Relaxed structures: amorphous SiO2/HfO2 with an oxide layer of 75% W and 25% Mg

Each slab has the added oxide between SiO2 below and HfO2 above. Learned potentials melted, quenched and relaxed it. DFT then relaxed only its middle, for up to 12 steps.

A slab (Hf24Mg2O116Si24W6), relaxed in r2SCAN:
172
Lattice="10.5 0 0 0 10.5 0 0 0 30" pbc="T T F"
O 10.41 6.859 5.241
O 7.79 6.24 5.251
O 4.939 6.402 5.302
O 6.233 4.165 5.476
O 9.533 4.225 5.581
O 2.525 7.428 5.626
O 0.733 9.463 5.612
O 2.498 0.951 5.791
Si 6.339 5.727 5.806
Si 9.263 5.832 5.833
O 10.414 1.648 5.897
O 7.831 2.153 5.873
O 5.089 1.95 6.035
Si 0.988 7.881 5.961
Si 1.001 0.464 6.239
Si 6.422 2.822 6.343
Si 9.294 2.764 6.307
Si 3.802 6.824 6.418
Si 3.625 1.691 6.702
O 2.949 3.075 7.189
O 6.349 5.993 7.413
O 4.55 7.909 7.383
O 3.467 5.588 7.451
O 9.305 6.053 7.458
O 0.857 7.606 7.564
O 0.977 0.293 7.844
O 1.061 4.887 7.8
O 3.947 0.714 7.936
O 9.174 3.035 7.93
O 6.599 3.22 7.93
O 7.126 8.416 7.887
Si 2.572 4.368 8.063
Si 5.906 7.375 8.118
Si 0.24 6.236 8.193
O 9.079 9.995 8.576
O 6.504 0.295 8.681
Si 7.905 3.385 8.907
Si 7.565 9.588 8.906
Si 0.056 10.425 9.103
Si 4.981 0.682 9.187
O 3.025 4.064 9.587
O 7.871 4.856 9.603
O 5.609 7.242 9.691
O 0.229 6.295 9.8
O 4.868 2.144 9.915
O 0.726 9.236 9.95
O 10.489 1.22 10.085
O 7.85 2.342 10.143
O 4.503 10.095 10.25
O 7.437 8.964 10.431
Si 4.288 3.53 10.456
O 5.446 4.627 10.589
Si 6.973 5.048 10.934
Si 6.357 7.872 10.992
Si 0.348 6.152 11.426
Si 1.153 9.041 11.504
O 7.05 6.517 11.638
O 2.731 8.798 11.621
Si 0.119 1.351 11.693
Si 7.768 2.37 11.776
O 1.706 5.224 11.789
Si 4.134 9.594 11.769
O 1.19 2.527 12.026
O 3.664 3.352 11.993
O 0.504 7.661 12.028
O 7.488 4.006 12.089
O 9.642 5.436 12.106
O 5.328 8.483 12.058
O 9.229 1.887 12.331
Si 2.115 3.784 12.348
O 0.613 10.406 12.264
O 6.598 1.577 12.424
O 3.973 0.207 12.859
Mg 4.984 1.663 13.332
Mg 8.434 5.22 13.507
O 2.131 3.864 14.041
O 7.592 3.742 14.636
O 10.107 4.96 14.817
O 7.552 6.337 14.986
O 9.787 9.268 15.104
O 5.343 2.238 15.228
W 0.927 4.047 15.405
O 0.296 2.459 15.968
W 6.636 3.188 15.96
O 2.999 8.067 16.106
W 7.316 6.4 16.703
O 5.604 7.268 16.659
O 5.874 4.638 16.759
O 1.602 4.874 16.821
W 9.972 8.99 16.76
O 7.819 2.182 16.915
O 0.45 7.457 16.888
O 8.345 7.803 17.125
O 8.384 5.032 17.247
O 0.733 10.301 17.263
W 4.115 8.005 17.399
Hf 9.669 1.644 17.467
O 8.702 10.301 17.532
O 4.784 9.754 17.615
O 3.629 6.197 18.272
Hf 1.467 6.392 18.262
O 2.31 8.283 18.672
O 9.72 3.177 18.833
O 6.717 6.148 18.933
O 3.552 3.4 19.089
O 10.156 5.98 19.123
O 6.609 0.775 19.176
O 6.695 3.608 19.244
O 10.212 0.834 19.278
O 4.591 8.213 19.337
O 10.144 8.761 19.261
O 3.37 0.27 19.36
Hf 4.967 4.77 19.35
Hf 8.442 4.852 19.365
O 6.824 8.932 19.362
Hf 1.386 10.059 19.401
W 5.147 10.14 19.559
Hf 8.461 10.1 19.653
O 1.647 6.419 20.404
Hf 3.187 2.307 20.699
Hf 6.72 2.279 20.748
Hf 10.311 2.377 20.727
Hf 6.6 7.407 20.657
Hf 10.157 7.363 20.738
Hf 3.217 7.555 20.719
O 1.517 1.106 20.779
O 4.992 1.1 20.907
O 4.863 6.248 20.865
O 8.369 6.347 20.859
O 8.438 1.145 20.958
O 8.566 3.688 21.143
O 1.554 8.904 21.15
O 1.467 3.553 21.176
O 5.007 3.638 21.185
O 8.567 8.827 21.233
O 5.093 9.11 21.257
O 3.259 2.501 22.836
O 6.756 2.5 22.836
O 10.257 2.5 22.837
O 3.255 7.75 22.837
O 6.758 7.75 22.839
O 10.257 7.75 22.839
O 3.261 5.026 23.029
O 6.757 5.025 23.032
O 10.258 5.024 23.035
O 3.259 10.275 23.032
O 6.76 10.275 23.031
O 10.257 10.274 23.036
Hf 1.509 3.912 23.32
Hf 5.008 3.911 23.321
Hf 8.507 3.912 23.32
Hf 1.508 9.161 23.323
Hf 5.008 9.162 23.321
Hf 8.508 9.161 23.325
Hf 3.259 1.248 24.419
Hf 6.759 1.246 24.419
Hf 10.258 1.246 24.421
Hf 3.26 6.495 24.419
Hf 6.758 6.496 24.421
Hf 10.259 6.496 24.421
O 1.509 0.099 24.846
O 5.009 0.099 24.845
O 1.509 2.538 24.79
O 5.008 2.539 24.792
O 8.504 2.538 24.791
O 1.511 5.346 24.845
O 5.009 5.348 24.848
O 8.506 5.349 24.845
O 1.508 7.786 24.794
O 5.004 7.789 24.791
O 8.507 7.788 24.797
O 8.507 0.099 24.85

A slab (Hf24Mg2O116Si24W6), relaxed in r2SCAN:
172
Lattice="10.5 0 0 0 10.5 0 0 0 30" pbc="T T F"
O 7.074 5.351 5.245
O 8.519 3.264 5.316
O 4.987 6.878 5.404
O 9.658 9.838 5.436
O 0.181 1.954 5.584
O 0.359 4.674 5.596
O 10.15 7.222 5.607
O 5.812 2.971 5.683
O 3.707 4.437 5.719
O 2.232 6.563 5.674
O 7.643 7.976 5.685
Si 7.146 3.866 5.913
Si 6.57 6.749 5.895
Si 9.993 3.36 6.007
Si 3.713 6.039 6.067
Si 9.18 8.419 6.112
Si 0.029 0.477 6.236
Si 0.732 6.16 6.176
O 3.584 1.677 6.328
Si 4.358 3.107 6.417
O 1.559 10.446 6.444
Si 2.772 0.63 7.286
O 7.267 3.893 7.538
O 6.54 6.491 7.483
O 9.819 3.483 7.618
O 9.779 0.637 7.68
O 3.912 6.239 7.671
O 9.44 8.628 7.731
O 6.381 9.846 7.69
O 0.684 6.24 7.806
O 3.672 9.899 7.888
O 4.418 3.445 7.987
O 2.139 1.494 8.514
Si 8.556 4.02 8.493
Si 5.299 6.483 8.495
Si 5.143 9.544 8.569
O 8.817 5.601 8.816
Si 9.726 9.904 8.756
Si 10.302 6.197 9.151
O 5.132 7.963 9.163
Si 4.451 3.877 9.526
O 5.366 5.237 9.594
O 0.628 10.098 9.602
O 8.494 10.081 9.749
O 8.446 3.117 9.848
O 4.984 0.004 9.943
Si 1.437 1.006 9.886
O 2.952 4.194 10.09
O 10.176 7.554 10.072
O 0.54 5.176 10.223
O 0.294 2.011 10.496
O 4.862 2.61 10.491
O 2.678 0.991 10.942
Si 4.316 1.116 10.872
Si 2.03 5.204 10.889
O 2.678 6.685 10.889
Si 9.329 2.437 11.013
Si 8.29 10.065 11.319
Si 0.011 8.063 11.59
O 6.819 9.57 11.64
O 8.625 1.112 11.818
O 4.112 8.711 11.844
O 1.446 8.791 11.754
Si 2.767 7.875 11.99
O 9.36 9.101 12.055
O 9.323 3.373 12.329
O 4.854 0.645 12.391
Si 5.366 9.598 12.354
O 1.824 4.836 12.496
O 7.544 6.21 12.458
Mg 9.217 5.271 12.613
O 0.012 6.761 12.58
O 4.901 6.17 12.928
O 2.48 7.244 13.48
W 6.314 6.881 13.552
Mg 8.845 2.071 13.735
O 5.819 8.703 13.688
W 1.289 5.841 13.995
O 7.024 1.844 14.31
O 10.32 4.877 14.283
O 8.369 7.658 14.515
O 4.76 3.602 14.954
O 2.487 5.065 15.205
O 6.408 6.155 15.191
O 0.427 7.175 15.255
W 5.839 2.186 15.566
O 9.46 2.27 15.627
O 9.277 9.88 15.62
W 9.424 8.061 15.821
O 4.981 0.756 15.928
Si 3.761 4.428 15.973
O 8.365 4.874 16.471
O 1.325 1.28 16.661
O 3.308 3.162 16.923
O 4.563 5.463 16.876
W 9.43 3.51 16.973
O 6.703 2.736 17.05
O 0.627 3.862 17.126
Hf 10.136 0.344 17.233
Hf 6.528 5.851 17.17
O 8.301 7.499 17.218
O 0.343 8.822 17.262
W 2.162 2.234 18.027
O 8.98 1.942 18.063
O 6.017 7.261 18.489
O 6.326 4.651 18.825
O 3.288 1.207 18.947
O 9.059 4.254 18.877
O 9.172 9.816 18.888
O 0.767 0.762 18.992
Hf 0.831 8.198 19.078
O 2.646 9.156 19.082
O 6.134 9.581 19.146
Hf 7.358 2.893 19.226
O 2.021 3.539 19.285
O 1.881 6.551 19.263
Hf 7.83 8.255 19.324
Hf 4.443 8.425 19.413
O 9.687 7.158 19.633
O 5.705 1.962 19.724
Hf 2.249 0.27 20.542
Hf 2.443 5.126 20.494
Hf 9.264 5.387 20.524
O 4.283 6.834 20.548
Hf 9.721 0.454 20.604
O 8.023 1.504 20.6
Hf 5.842 5.517 20.593
O 7.508 6.708 20.634
Hf 6.236 0.37 20.664
O 0.728 9.316 20.916
O 7.597 4.145 21.027
O 4.282 9.759 20.996
O 4.235 4.261 21.055
O 0.598 4.65 21.095
O 7.837 9.447 21.069
O 0.814 1.456 21.265
O 2.464 0.134 22.702
O 5.969 0.131 22.701
O 9.466 0.134 22.705
O 2.463 5.385 22.703
O 5.968 5.382 22.699
O 9.469 5.383 22.699
O 2.467 2.856 22.898
O 5.967 2.854 22.892
O 9.468 2.854 22.9
O 2.466 8.107 22.901
O 5.968 8.103 22.895
O 9.466 8.105 22.895
Hf 0.717 3.971 23.187
Hf 4.217 3.97 23.183
Hf 7.718 3.969 23.181
Hf 0.715 9.221 23.187
Hf 4.218 9.219 23.184
Hf 7.717 9.221 23.186
Hf 2.467 1.383 24.287
Hf 5.967 1.383 24.285
Hf 9.466 1.383 24.291
Hf 2.466 6.633 24.288
Hf 5.967 6.632 24.285
Hf 9.466 6.632 24.285
O 0.716 0.088 24.662
O 4.216 0.087 24.656
O 7.717 0.088 24.661
O 0.717 2.531 24.715
O 4.218 2.529 24.71
O 7.713 2.531 24.712
O 0.715 5.338 24.662
O 4.219 5.336 24.657
O 7.718 5.338 24.654
O 0.714 7.781 24.713
O 4.218 7.778 24.711
O 7.715 7.78 24.712

A slab (Hf24Mg2O116Si24W6), relaxed in r2SCAN:
172
Lattice="10.5 0 0 0 10.5 0 0 0 30" pbc="T T F"
O 1.726 0.815 5.305
O 8.563 4.352 5.358
O 8.873 7.211 5.438
O 9.904 9.843 5.426
O 4.494 1.259 5.503
O 7.326 1.817 5.629
O 9.898 2.016 5.663
O 2.766 3.223 5.686
O 5.592 3.574 5.91
Si 0.227 0.651 5.967
Si 2.967 1.622 5.997
Si 8.563 2.838 6.044
Si 8.208 5.837 6.014
O 6.58 5.995 5.967
Si 5.797 2.002 6.171
O 1.761 5.754 6.19
Si 9.53 8.482 6.253
Si 2.728 4.519 6.639
Si 5.654 4.928 6.775
O 0.451 7.987 6.807
O 4.114 5.325 6.901
Si 1.43 6.865 7.342
O 8.553 8.902 7.467
O 0.432 0.506 7.582
O 2.876 1.287 7.591
O 8.64 5.703 7.585
O 5.712 1.647 7.742
O 8.455 3.114 7.658
O 2.737 7.598 7.972
O 2.188 3.916 8.055
O 6.353 4.644 8.222
O 4.358 9.739 8.226
Si 7.969 4.474 8.432
Si 1.719 0.686 8.566
O 0.811 6.047 8.594
Si 5.376 0.397 8.758
Si 3.26 8.778 8.912
O 6.681 10.021 8.884
Si 8.082 9.222 8.964
O 2.029 9.764 9.243
Si 1.622 4.835 9.294
O 7.966 7.746 9.678
O 1.502 1.669 9.787
O 9.079 10.159 9.829
O 8.244 4.944 9.952
O 0.576 4.013 10.214
O 2.859 5.437 10.157
O 3.787 8.027 10.237
O 4.969 0.902 10.262
Si 8.182 6.452 10.629
Si 0.655 2.521 10.83
Si 3.127 6.779 11.05
O 9.747 1.843 11.162
Si 8.889 0.443 11.258
O 7.341 0.926 11.388
O 9.61 6.578 11.411
O 6.923 6.457 11.636
Si 5.773 1.055 11.685
O 1.7 7.226 11.655
O 4.251 6.42 12.143
O 1.578 2.627 12.169
O 5.464 2.498 12.336
O 9.283 10.019 12.476
Si 5.755 6.522 12.736
O 5.331 10.383 12.776
W 0.221 6.956 12.877
O 5.912 7.938 13.526
O 1.546 0.358 13.555
O 0.677 5.443 13.575
O 5.859 5.255 13.708
W 2.18 2.111 13.844
Hf 4.917 3.564 13.886
O 2.987 3.98 13.943
O 9.327 7.456 13.867
O 1.281 8.246 13.938
Si 5.545 9.411 14.045
Mg 8.664 9.248 14.065
O 3.829 1.654 14.334
Si 1.073 9.691 14.563
O 6.917 9.869 14.886
O 1.152 2.547 15.184
Mg 1.493 4.613 15.225
O 4.371 9.334 15.172
O 10.128 9.929 15.266
O 5.626 3.357 15.779
O 1.944 9.966 15.976
O 10.307 4.867 16.113
Si 3.356 9.18 16.432
O 7.64 5.243 16.466
O 5.816 0.815 16.741
O 8.566 0.695 16.902
O 2.549 4.684 16.942
O 2.917 7.727 16.896
O 7.839 8.406 16.884
W 7.201 10.095 16.852
O 3.537 1.876 17.239
W 5.173 2.559 17.31
W 9.046 4.847 17.331
Hf 0.029 10.464 17.293
O 3.788 9.833 17.881
O 0.837 1.513 18.119
O 8.647 3.248 18.122
O 4.554 3.924 18.419
O 9.258 6.253 18.55
O 6.713 9.726 18.648
O 0.661 4.186 18.67
W 2.524 4.711 18.672
O 9.457 9.546 18.705
O 1.422 9.619 18.694
O 6.289 2.316 18.791
Hf 2.671 0.867 18.875
O 1.437 6.396 18.922
O 6.631 6.491 18.947
O 3.774 6.177 18.961
Hf 2.768 7.961 18.974
Hf 8.014 7.897 19.075
O 2.663 2.919 19.505
Hf 8.044 2.708 20.002
O 4.28 0.939 20.161
Hf 0.594 2.777 20.249
O 4.377 8.305 20.19
O 9.558 1.422 20.291
Hf 10.498 5.924 20.33
Hf 5.308 6.393 20.342
Hf 0.158 9.603 20.401
Hf 5.655 9.953 20.398
Hf 4.956 3.031 20.488
O 9.534 7.808 20.525
O 9.456 4.155 20.565
O 1.57 0.877 20.737
O 6.739 4.157 20.752
O 1.629 8.215 20.793
O 6.87 8.208 20.831
O 6.874 1.087 20.889
O 1.535 4.643 20.905
O 4.21 4.721 20.909
O 0.401 2.784 22.466
O 5.65 2.784 22.473
O 0.399 6.286 22.468
O 5.648 6.287 22.473
O 0.398 9.784 22.468
O 5.647 9.785 22.473
O 2.929 2.785 22.666
O 8.178 2.786 22.67
O 2.927 6.285 22.667
O 8.176 6.288 22.671
O 2.926 9.785 22.667
O 8.175 9.786 22.67
Hf 1.815 1.036 22.951
Hf 7.064 1.036 22.958
Hf 1.816 4.533 22.951
Hf 7.066 4.536 22.957
Hf 1.814 8.035 22.951
Hf 7.062 8.037 22.96
Hf 4.401 2.784 24.057
Hf 9.653 2.785 24.054
Hf 4.399 6.284 24.057
Hf 9.652 6.286 24.054
Hf 4.398 9.785 24.058
Hf 9.651 9.785 24.054
O 0.446 1.036 24.422
O 5.695 1.035 24.43
O 0.447 4.533 24.422
O 5.696 4.534 24.427
O 0.446 8.036 24.425
O 5.694 8.035 24.432
O 3.254 1.036 24.48
O 8.506 1.036 24.483
O 3.255 4.535 24.481
O 8.508 4.538 24.482
O 3.254 8.035 24.479
O 8.507 8.037 24.483

A slab (Hf24Mg2O116Si24W6), relaxed in r2SCAN:
172
Lattice="10.5 0 0 0 10.5 0 0 0 30" pbc="T T F"
O 9.453 1.031 5.304
O 2.692 1.472 5.316
O 0.976 9.902 5.296
O 3.265 4.152 5.539
O 9.105 8.671 5.503
O 3.424 9.337 5.489
O 4.354 6.725 5.562
O 8.498 3.562 5.686
Si 9.963 10.041 5.816
O 0.69 3.065 5.934
Si 2.359 10.477 5.911
O 5.934 4.643 5.974
O 8.193 6.123 6.029
Si 9.647 2.476 6.099
Si 2.338 2.895 6.067
Si 4.397 5.188 6.177
Si 4.208 8.184 6.309
Si 7.524 4.675 6.414
Si 8.807 7.499 6.636
O 5.645 8.907 6.588
O 9.979 10.101 7.438
O 2.252 0.192 7.543
O 10.143 7.243 7.499
O 2.799 2.696 7.623
O 9.347 2.107 7.662
O 3.961 5.355 7.745
O 3.351 7.867 7.662
O 7.769 8.031 7.743
O 7.481 0.161 7.789
Si 6.704 9.219 7.773
O 7.533 4.379 8
Si 9.003 0.622 8.219
Si 2.952 1.328 8.488
Si 3.072 6.487 8.498
O 1.5 6.109 8.631
O 4.458 0.77 8.752
Si 0.294 7.1 9.009
O 5.803 9.155 9.131
Si 7.307 4.642 9.587
O 0.946 8.404 9.749
O 9.124 0.516 9.82
O 2.052 1.449 9.809
O 7.23 6.248 9.839
Si 4.667 10.066 9.803
O 3.769 6.538 9.948
O 3.278 9.299 9.962
O 5.908 4.021 10.121
O 9.951 6.494 10.268
O 8.513 3.873 10.38
O 0.698 3.587 10.552
O 7.829 8.865 10.63
O 3.388 3.475 10.711
Si 2.009 2.684 10.852
Si 2.071 8.786 10.855
Si 7.177 7.406 10.989
Si 8.339 10.329 11.079
O 4.847 0.216 11.247
Si 4.834 3.877 11.329
Si 9.775 3.611 11.354
O 5.628 7.641 11.38
Si 4.222 6.807 11.507
O 7.242 0.872 11.625
Si 9.736 6.482 11.909
O 2.768 7.64 11.873
O 1.432 9.808 11.937
O 4.561 5.305 12.079
O 9.741 2.225 12.207
O 8.169 6.867 12.157
Si 5.762 1.072 12.263
O 1.812 1.955 12.294
O 5.349 2.65 12.279
O 9.419 10.152 12.269
O 9.858 4.889 12.37
W 0.39 0.754 12.675
O 0.223 7.14 12.968
O 4.553 7.597 13.631
O 5.559 0.326 13.675
Mg 1.792 8.079 13.727
O 3.034 9.679 14.058
O 0.462 0.571 14.345
W 4.73 9.203 14.347
Mg 10.07 5.421 14.496
O 6.812 8.706 14.614
O 9.011 3.765 14.67
O 8.697 6.627 15.231
O 1.733 8.031 15.697
O 1.532 3.021 15.833
O 0.944 5.651 15.846
W 7.625 7.828 15.933
O 4.584 9.062 16.103
O 3.279 0.88 16.187
W 8.43 3.177 16.227
O 6.747 3.476 16.319
O 8.719 1.371 16.352
Hf 2.503 9.576 16.761
O 6.399 7.034 16.917
O 8.598 8.991 16.912
W 2.672 2.4 16.959
O 3.995 3.563 17.062
W 1.75 6.593 17.132
O 3.512 6.609 17.154
O 0.882 0.078 17.291
O 9.292 4.206 17.461
Hf 9.523 0.16 17.762
O 1.334 8.032 18.221
O 1.584 2.413 18.53
O 3.426 9.445 18.511
O 1.339 5.312 18.555
O 3.93 1.639 18.736
Hf 5.198 6.796 18.749
O 6.473 1.677 18.809
O 6.466 5.138 18.759
O 9.471 1.859 18.908
O 6.104 8.754 18.929
Hf 5.079 3.433 19.098
Hf 10.478 3.627 19.059
O 4.059 5.166 19.067
Hf 5.102 0.026 19.281
O 8.718 10.126 19.556
O 8.701 7 19.872
O 3.672 7.275 20.113
Hf 7.83 1.779 20.244
Hf 2.282 8.763 20.224
Hf 2.544 1.673 20.342
O 8.927 3.766 20.325
Hf 2.542 5.404 20.347
Hf 7.683 5.362 20.314
Hf 7.632 8.623 20.285
O 3.683 3.372 20.583
O 1.204 0.039 20.676
O 3.776 0.013 20.742
O 6.43 3.413 20.735
O 1.137 3.619 20.746
O 6.274 6.915 20.74
O 6.524 0.065 20.812
O 1.261 7.024 20.806
O 2.328 1.768 22.408
O 7.578 1.768 22.41
O 2.327 5.262 22.406
O 7.577 5.264 22.411
O 2.326 8.767 22.404
O 7.575 8.766 22.409
O 5.05 1.763 22.598
O 10.3 1.771 22.605
O 5.049 5.26 22.603
O 10.298 5.266 22.602
O 5.048 8.762 22.601
O 10.298 8.767 22.604
Hf 0.914 0.018 22.89
Hf 6.165 0.014 22.891
Hf 0.917 3.519 22.892
Hf 6.167 3.512 22.891
Hf 0.912 7.016 22.888
Hf 6.163 7.012 22.892
Hf 3.582 1.762 23.992
Hf 8.83 1.768 23.995
Hf 3.578 5.26 23.992
Hf 8.83 5.265 23.995
Hf 3.576 8.761 23.989
Hf 8.827 8.765 23.994
O 2.284 0.013 24.363
O 4.726 0.012 24.413
O 7.533 0.016 24.366
O 9.975 0.018 24.416
O 2.286 3.517 24.368
O 4.729 3.509 24.417
O 7.536 3.516 24.368
O 9.978 3.519 24.421
O 2.282 7.017 24.359
O 4.723 7.01 24.416
O 7.532 7.019 24.366
O 9.974 7.015 24.417

A slab (Hf24Mg2O116Si24W6), relaxed in r2SCAN:
172
Lattice="10.5 0 0 0 10.5 0 0 0 30" pbc="T T F"
O 9.097 1.572 5.133
O 8.231 4.339 5.221
O 7.171 6.848 5.223
O 8.261 9.441 5.278
O 0.413 10.182 5.522
Si 9.341 0.075 5.784
Si 8.939 3.014 5.924
O 5.529 4.785 5.893
Si 7.1 5.345 5.903
Si 7.196 8.347 5.91
O 5.653 8.899 5.928
O 3.192 10.084 5.874
O 5.599 0.946 6.107
O 2.897 3.779 6.346
O 10.487 3.394 6.435
Si 4.717 10.113 6.494
Si 1.708 10.411 6.505
O 1.726 1.472 6.944
O 7.702 2.66 6.948
Si 1.526 3.075 7.009
Si 4.393 4.19 6.951
Si 6.295 1.896 7.245
O 9.164 0.213 7.401
O 7.702 8.119 7.44
O 7.541 5.536 7.463
O 5.116 2.912 7.647
O 1.435 9.415 7.762
O 4.487 10.1 8.103
O 4.138 5.215 8.184
O 6.744 0.899 8.437
Si 7.386 6.855 8.406
O 1.603 3.578 8.542
Si 8.28 0.438 8.722
O 5.848 6.997 8.905
Si 1.487 9.352 9.387
Si 4.746 5.978 9.462
O 9.133 1.529 9.628
O 8.44 6.622 9.566
Si 4.407 9.931 9.715
O 8.107 9.69 9.794
O 2.995 9.194 9.933
O 0.877 0.227 9.952
O 0.64 8.131 10.028
Si 1.871 3.608 10.102
O 3.447 3.239 10.213
O 3.634 6.643 10.401
O 4.297 0.848 10.453
O 5.549 5.058 10.478
O 5.628 9.197 10.456
Si 10.416 1.332 10.616
O 1.646 5.059 10.744
O 0.803 2.654 10.814
Si 4.469 2.296 11.035
O 6.068 2.721 11.029
Si 7.132 9.282 11.061
Si 8.367 6.474 11.174
Si 6.41 4.239 11.515
O 7.84 4.96 11.538
Si 2.673 6.012 11.548
Si 0.434 7.701 11.591
O 7.498 7.784 11.627
O 9.866 6.509 11.711
O 10.019 0.944 12.138
O 1.839 7.214 12.217
O 7.249 10.381 12.266
O 10.314 8.905 12.44
O 3.986 2.522 12.565
O 3.423 5.154 12.685
O 5.827 4.353 13.082
Si 10.206 10.278 13.237
Si 4.194 3.916 13.368
O 7.601 2.587 13.63
W 7.273 0.822 13.986
O 1.078 10.37 14.13
O 5.538 0.604 14.151
O 8.216 5.655 14.16
O 8.947 10.365 14.255
W 7.421 4.283 14.745
O 5.048 8.026 14.662
O 3.966 3.59 14.883
O 0.329 4.51 14.951
O 3.206 6.139 15.479
O 6.083 4.886 15.744
O 7.297 1.067 15.829
O 0.722 1.938 15.833
W 1.531 0.372 15.872
W 3.982 7.679 15.948
O 8.527 3.658 16.013
O 2.665 8.884 15.983
Mg 5.119 1.063 16.091
O 3.161 0.907 16.18
W 0.436 4.092 16.597
Hf 4.149 4.561 16.64
O 2.184 3.995 16.945
O 5.324 9.581 17.037
Mg 8.368 2.031 17.189
O 5.063 2.739 17.231
O 0.603 10.104 17.24
O 4.799 6.618 17.37
O 0.015 5.639 17.506
O 10.093 2.822 17.866
W 5.866 9.573 18.724
O 7.509 10.258 18.655
O 7.405 2.161 18.871
O 4.12 4.601 18.865
O 6.883 7.808 19.048
O 1.777 7.931 19.109
Hf 5.516 2.886 19.156
O 6.644 4.66 19.206
O 1.865 0.971 19.262
Hf 0.645 9.699 19.258
O 5.052 0.637 19.354
Hf 5.381 6.303 19.356
Hf 0.402 6.378 19.419
O 4.556 8.311 19.387
O 1.241 4.414 19.489
Hf 0.397 2.448 19.684
O 9.763 8.26 19.693
O 9.806 0.621 19.889
O 9.187 5.938 20.382
Hf 7.948 1.078 20.508
O 4.071 2.76 20.638
Hf 2.853 4.467 20.685
Hf 8.053 7.855 20.681
Hf 3.18 0.909 20.831
O 9.269 2.922 20.759
Hf 7.926 4.413 20.763
O 4.017 6.219 20.837
Hf 3.029 8.088 20.809
O 1.514 9.671 21.139
O 7.146 9.7 21.117
O 6.695 2.704 21.2
O 1.506 6.297 21.179
O 6.752 6.275 21.194
O 1.651 2.673 21.275
O 4.033 9.736 21.333
O 2.698 0.977 22.843
O 7.95 0.984 22.85
O 2.7 4.48 22.844
O 7.95 4.474 22.849
O 2.7 7.978 22.848
O 7.949 7.979 22.849
O 0.171 0.978 23.038
O 5.422 0.98 23.039
O 0.172 4.48 23.041
O 5.422 4.478 23.042
O 0.171 7.979 23.042
O 5.423 7.978 23.043
Hf 1.286 2.729 23.325
Hf 6.54 2.729 23.335
Hf 1.288 6.23 23.33
Hf 6.537 6.228 23.332
Hf 1.287 9.729 23.329
Hf 6.537 9.73 23.33
Hf 3.95 0.977 24.428
Hf 9.203 0.978 24.433
Hf 3.95 4.476 24.431
Hf 9.203 4.477 24.434
Hf 3.951 7.977 24.432
Hf 9.202 7.978 24.433
O 2.656 2.729 24.798
O 7.907 2.731 24.812
O 2.656 6.229 24.805
O 7.907 6.23 24.805
O 2.656 9.732 24.803
O 7.907 9.732 24.803
O 5.098 2.726 24.857
O 10.351 2.727 24.854
O 5.098 6.227 24.857
O 10.349 6.228 24.856
O 5.097 9.728 24.854
O 10.349 9.729 24.856
